Relaxed structures from a DFT study of SiF2CH3 adsorbed on Si-terminated NbSi2(10-12)

They can include metastable forms and reference structures, such as a clean host or a free molecule. Learned potentials proposed many of the starting structures, and made any amorphous part.

A slab (CF2H3Nb27Si61), relaxed in rev-vdW-DF2 with the first 45 atoms held:
94
Lattice="14.3393 0 0 -4.658 10.7008 0 0 0 25" pbc="T T F"
Si 10.837 1.617 6
Si 6.56 2.243 6.037
Si -0.275 5.184 6
Si 9.787 5.81 6.037
Si 2.952 8.751 6
Si -1.325 9.377 6.037
Si 13.782 0.504 6.487
Si 2.67 4.071 6.487
Si 5.897 7.638 6.487
Nb 8.364 0.541 6.881
Si 4.105 1.081 6.863
Nb 11.592 4.108 6.881
Si 7.332 4.648 6.863
Nb 0.479 7.674 6.881
Si 10.559 8.215 6.863
Nb 0.284 2.986 7.313
Nb 3.511 6.553 7.313
Nb 6.738 10.12 7.313
Nb 1.702 0.082 7.744
Nb 4.929 3.648 7.744
Nb 8.156 7.215 7.744
Si 9.119 3.031 7.763
Si -1.993 6.598 7.763
Si 1.234 10.165 7.763
Si 12.238 1.901 8.138
Si 1.126 5.468 8.138
Si 4.353 9.035 8.138
Si 6.803 2.023 8.588
Si 2.526 2.649 8.626
Si 10.03 5.59 8.588
Si 5.753 6.216 8.626
Si -1.082 9.157 8.588
Si 8.981 9.783 8.626
Si 9.748 0.911 9.076
Si -1.364 4.478 9.076
Si 1.863 8.045 9.076
Nb 4.331 0.947 9.47
Si 0.071 1.487 9.451
Nb 7.558 4.514 9.47
Si 3.298 5.054 9.451
Nb 10.785 8.081 9.47
Si 6.525 8.621 9.451
Nb 10.589 3.393 9.901
Nb -0.523 6.96 9.901
Nb 2.704 10.526 9.901
Nb 12.004 0.495 10.309
Si 5.1 3.446 10.313
Nb 0.9 4.056 10.306
Si 8.313 6.993 10.319
Nb 4.12 7.627 10.305
Si -2.798 10.556 10.327
Si 8.221 2.302 10.71
Si 11.45 5.869 10.709
Si 0.338 9.438 10.711
Si 12.835 3.073 11.186
Si 1.718 6.636 11.171
Si 9.173 9.559 11.234
Si 4.95 10.204 11.177
Si 2.721 2.423 11.296
Si 5.955 6.002 11.251
Si 8.942 4.899 11.708
Si -2.18 8.458 11.71
Si 5.685 1.323 11.759
Nb 0.302 1.38 12.036
Nb 3.536 4.974 12.021
Nb 6.764 8.519 12.035
Si 10.465 1.902 12.213
Si -0.654 5.466 12.212
Si 2.595 9.026 12.197
Nb 3.348 0.182 12.412
Nb 6.601 3.775 12.392
Nb 9.81 7.337 12.403
Si 12.264 0.223 12.946
Nb 7.964 0.888 12.865
Si 1.159 3.805 12.929
Nb 11.197 4.456 12.866
Si 4.391 7.364 12.947
Nb 0.082 8.013 12.86
Si 4.227 2.736 13.221
Si 7.424 6.203 13.205
Si -3.729 9.772 13.193
Si 12.784 2.579 13.581
Si 8.917 3.294 13.592
Si 1.73 6.2 13.569
Si -2.194 6.862 13.602
Si 4.935 9.744 13.574
Si 1.073 10.362 13.589
F 2.91 0.571 15.331
Si 3.607 2.044 15.395
H 1.489 3.218 15.935
F 4.958 1.825 16.244
C 2.489 3.148 16.384
H 2.909 4.161 16.465
H 2.39 2.728 17.398

A slab (CF2H3Nb27Si61), relaxed in rev-vdW-DF2 with the first 45 atoms held:
94
Lattice="14.3393 0 0 -4.658 10.7008 0 0 0 25" pbc="T T F"
Si 10.837 1.617 6
Si 6.56 2.243 6.037
Si -0.275 5.184 6
Si 9.787 5.81 6.037
Si 2.952 8.751 6
Si -1.325 9.377 6.037
Si 13.782 0.504 6.487
Si 2.67 4.071 6.487
Si 5.897 7.638 6.487
Nb 8.364 0.541 6.881
Si 4.105 1.081 6.863
Nb 11.592 4.108 6.881
Si 7.332 4.648 6.863
Nb 0.479 7.674 6.881
Si 10.559 8.215 6.863
Nb 0.284 2.986 7.313
Nb 3.511 6.553 7.313
Nb 6.738 10.12 7.313
Nb 1.702 0.082 7.744
Nb 4.929 3.648 7.744
Nb 8.156 7.215 7.744
Si 9.119 3.031 7.763
Si -1.993 6.598 7.763
Si 1.234 10.165 7.763
Si 12.238 1.901 8.138
Si 1.126 5.468 8.138
Si 4.353 9.035 8.138
Si 6.803 2.023 8.588
Si 2.526 2.649 8.626
Si 10.03 5.59 8.588
Si 5.753 6.216 8.626
Si -1.082 9.157 8.588
Si 8.981 9.783 8.626
Si 9.748 0.911 9.076
Si -1.364 4.478 9.076
Si 1.863 8.045 9.076
Nb 4.331 0.947 9.47
Si 0.071 1.487 9.451
Nb 7.558 4.514 9.47
Si 3.298 5.054 9.451
Nb 10.785 8.081 9.47
Si 6.525 8.621 9.451
Nb 10.589 3.393 9.901
Nb -0.523 6.96 9.901
Nb 2.704 10.526 9.901
Nb 12.005 0.493 10.306
Si 5.085 3.421 10.324
Nb 0.892 4.061 10.309
Si 8.327 7.014 10.312
Nb 4.126 7.624 10.306
Si -2.799 10.56 10.32
Si 8.225 2.302 10.708
Si 11.449 5.869 10.709
Si 0.337 9.437 10.709
Si 2.72 2.427 11.241
Si 12.835 3.069 11.177
Si 1.723 6.638 11.184
Si 4.945 10.203 11.174
Si 5.945 5.993 11.295
Si 9.182 9.57 11.252
Si 5.706 1.323 11.708
Si -2.17 8.467 11.709
Si 8.915 4.891 11.755
Nb 0.31 1.385 12.035
Nb 3.532 4.948 12.036
Nb 6.762 8.539 12.021
Si 10.476 1.895 12.2
Si -0.647 5.469 12.212
Si 2.574 9.032 12.212
Nb 3.357 0.203 12.404
Nb 6.578 3.75 12.402
Nb 9.827 7.341 12.39
Si 12.274 0.23 12.948
Nb 7.968 0.879 12.86
Si 1.151 3.797 12.947
Nb 11.19 4.456 12.864
Si 4.381 7.37 12.937
Nb 0.085 8.021 12.865
Si 4.172 2.638 13.196
Si 7.452 6.293 13.215
Si -3.689 9.77 13.207
Si 12.818 2.609 13.573
Si 8.951 3.235 13.59
Si 1.692 6.161 13.582
Si -2.195 6.86 13.592
Si 4.948 9.756 13.573
Si 1.033 10.429 13.602
Si 6.844 5.682 15.419
F 6.124 4.226 15.461
F 5.697 6.7 15.926
H 9.025 5.01 16.367
C 8.223 5.704 16.657
H 8.651 6.714 16.735
H 7.837 5.405 17.644

A slab (CF2H3Nb27Si61), relaxed in rev-vdW-DF2 with the first 45 atoms held:
94
Lattice="14.3393 0 0 -4.658 10.7008 0 0 0 25" pbc="T T F"
Si 10.837 1.617 6
Si 6.56 2.243 6.037
Si -0.275 5.184 6
Si 9.787 5.81 6.037
Si 2.952 8.751 6
Si -1.325 9.377 6.037
Si 13.782 0.504 6.487
Si 2.67 4.071 6.487
Si 5.897 7.638 6.487
Nb 8.364 0.541 6.881
Si 4.105 1.081 6.863
Nb 11.592 4.108 6.881
Si 7.332 4.648 6.863
Nb 0.479 7.674 6.881
Si 10.559 8.215 6.863
Nb 0.284 2.986 7.313
Nb 3.511 6.553 7.313
Nb 6.738 10.12 7.313
Nb 1.702 0.082 7.744
Nb 4.929 3.648 7.744
Nb 8.156 7.215 7.744
Si 9.119 3.031 7.763
Si -1.993 6.598 7.763
Si 1.234 10.165 7.763
Si 12.238 1.901 8.138
Si 1.126 5.468 8.138
Si 4.353 9.035 8.138
Si 6.803 2.023 8.588
Si 2.526 2.649 8.626
Si 10.03 5.59 8.588
Si 5.753 6.216 8.626
Si -1.082 9.157 8.588
Si 8.981 9.783 8.626
Si 9.748 0.911 9.076
Si -1.364 4.478 9.076
Si 1.863 8.045 9.076
Nb 4.331 0.947 9.47
Si 0.071 1.487 9.451
Nb 7.558 4.514 9.47
Si 3.298 5.054 9.451
Nb 10.785 8.081 9.47
Si 6.525 8.621 9.451
Nb 10.589 3.393 9.901
Nb -0.523 6.96 9.901
Nb 2.704 10.526 9.901
Nb 12.012 0.489 10.306
Si 5.085 3.425 10.319
Nb 0.893 4.06 10.305
Si 8.314 6.989 10.327
Nb 4.119 7.629 10.309
Si -2.785 10.58 10.313
Si 8.223 2.302 10.709
Si 11.451 5.871 10.711
Si 0.336 9.436 10.71
Si 12.83 3.069 11.171
Si 5.946 5.992 11.234
Si 1.723 6.637 11.177
Si 4.95 10.207 11.185
Si 2.728 2.435 11.251
Si 9.175 9.557 11.296
Si 5.715 1.331 11.708
Si 8.932 4.891 11.71
Si -2.201 8.457 11.76
Nb 0.308 1.406 12.021
Nb 3.537 4.951 12.035
Nb 6.756 8.514 12.036
Si 10.458 1.899 12.212
Si -0.633 5.459 12.197
Si 2.58 9.036 12.213
Nb 3.373 0.208 12.392
Nb 6.583 3.77 12.403
Nb 9.802 7.316 12.412
Si 12.27 0.238 12.929
Nb 7.97 0.889 12.866
Si 1.164 3.796 12.947
Nb 11.194 4.446 12.861
Si 4.379 7.356 12.946
Nb 0.079 8.022 12.865
Si 4.197 2.636 13.205
Si 7.383 6.204 13.193
Si -3.659 9.869 13.222
Si 12.842 2.633 13.569
Si 8.918 3.295 13.602
Si 1.708 6.177 13.574
Si -2.154 6.795 13.59
Si 4.9 9.713 13.581
Si 1.032 10.428 13.592
F 9.366 7.7 15.332
Si 10.058 9.177 15.395
H 7.935 10.344 15.929
F -2.931 8.961 16.245
C 8.934 10.275 16.383
H 14.009 0.588 16.469
H 8.831 9.852 17.395
